Relaxed surfaces of CaNd2Os3Si9 (Cmmm)

Miller indices refer to the conventional cell with roughly a = 4.1 Å, b = 21.4 Å, c = 12.4 Å. A slab's termination, or an adsorbate's site, needn't be the most stable one. Unless it was free, the lattice is the bulk crystal's, which may come from another functional.

A (110) slab (6 Ca, 12 Nd, 18 Os and 54 Si atoms), relaxed in r2SCAN with the first 36 atoms held:
90
Lattice="11.0254 0 0 0 12.6169 0 0 0 27.2767" pbc="T T F"
Si 8.683 0 11.379
Si 8.684 4.217 11.379
Si 8.684 8.4 11.379
Si 0.007 0 11.829
Si 0.007 4.217 11.829
Si 0.007 8.4 11.829
Nd 2.476 2.098 12.301
Ca 2.475 6.308 12.301
Nd 2.476 10.519 12.301
Si 4.875 0 12.76
Si 4.868 4.176 12.758
Si 4.868 8.441 12.758
Os 7.2 0 13.204
Os 7.185 4.221 13.202
Os 7.185 8.395 13.202
Si 8.296 2.115 13.414
Si 8.299 6.308 13.415
Si 8.296 10.502 13.414
Si 10.642 2.115 13.863
Si 10.639 6.308 13.862
Si 10.642 10.502 13.863
Os 0.713 0 14.072
Os 0.728 4.221 14.075
Os 0.728 8.395 14.075
Si 3.038 0 14.517
Si 3.045 4.176 14.518
Si 3.045 8.441 14.518
Nd 5.437 2.098 14.976
Ca 5.438 6.308 14.976
Nd 5.437 10.519 14.976
Si 7.905 0 15.448
Si 7.906 4.217 15.448
Si 7.906 8.4 15.448
Si 10.255 0 15.897
Si 10.254 4.217 15.897
Si 10.254 8.4 15.897
Nd 3.228 2.108 8.407
Ca 3.311 6.308 8.398
Nd 3.228 10.509 8.407
Si 5.605 0 8.749
Si 10.423 0 8.723
Si 5.61 4.177 8.783
Si 10.432 4.209 8.753
Si 5.61 8.44 8.783
Si 10.432 8.408 8.753
Os 8.061 0 9.137
Os 8.057 4.218 9.137
Os 8.057 8.399 9.137
Si 9.06 2.111 9.375
Si 9.093 6.308 9.362
Si 9.06 10.506 9.375
Os 1.461 0 9.847
Si 0.442 6.308 9.846
Os 1.465 4.185 9.897
Os 1.465 8.432 9.897
Si 0.359 2.098 9.978
Si 0.359 10.519 9.978
Si 3.863 0 10.455
Si 3.862 4.2 10.465
Si 3.862 8.417 10.465
Nd 6.252 2.103 10.867
Ca 6.266 6.308 10.89
Nd 6.252 10.514 10.867
Nd 1.661 2.103 16.41
Ca 1.647 6.308 16.387
Nd 1.661 10.514 16.41
Si 4.05 0 16.822
Si 4.051 4.2 16.811
Si 4.051 8.417 16.811
Si 7.554 2.098 17.299
Si 7.554 10.519 17.299
Os 6.451 0 17.43
Os 6.448 4.185 17.38
Si 7.47 6.308 17.431
Os 6.448 8.432 17.38
Si 9.878 2.111 17.902
Si 9.845 6.308 17.914
Si 9.878 10.506 17.902
Os 10.878 0 18.14
Os 10.881 4.218 18.139
Os 10.881 8.399 18.139
Si 2.308 0 18.527
Si 2.303 4.177 18.493
Si 8.506 4.209 18.523
Si 2.303 8.44 18.493
Si 8.506 8.408 18.523
Si 8.515 0 18.554
Nd 4.685 2.108 18.87
Ca 4.602 6.308 18.878
Nd 4.685 10.509 18.87
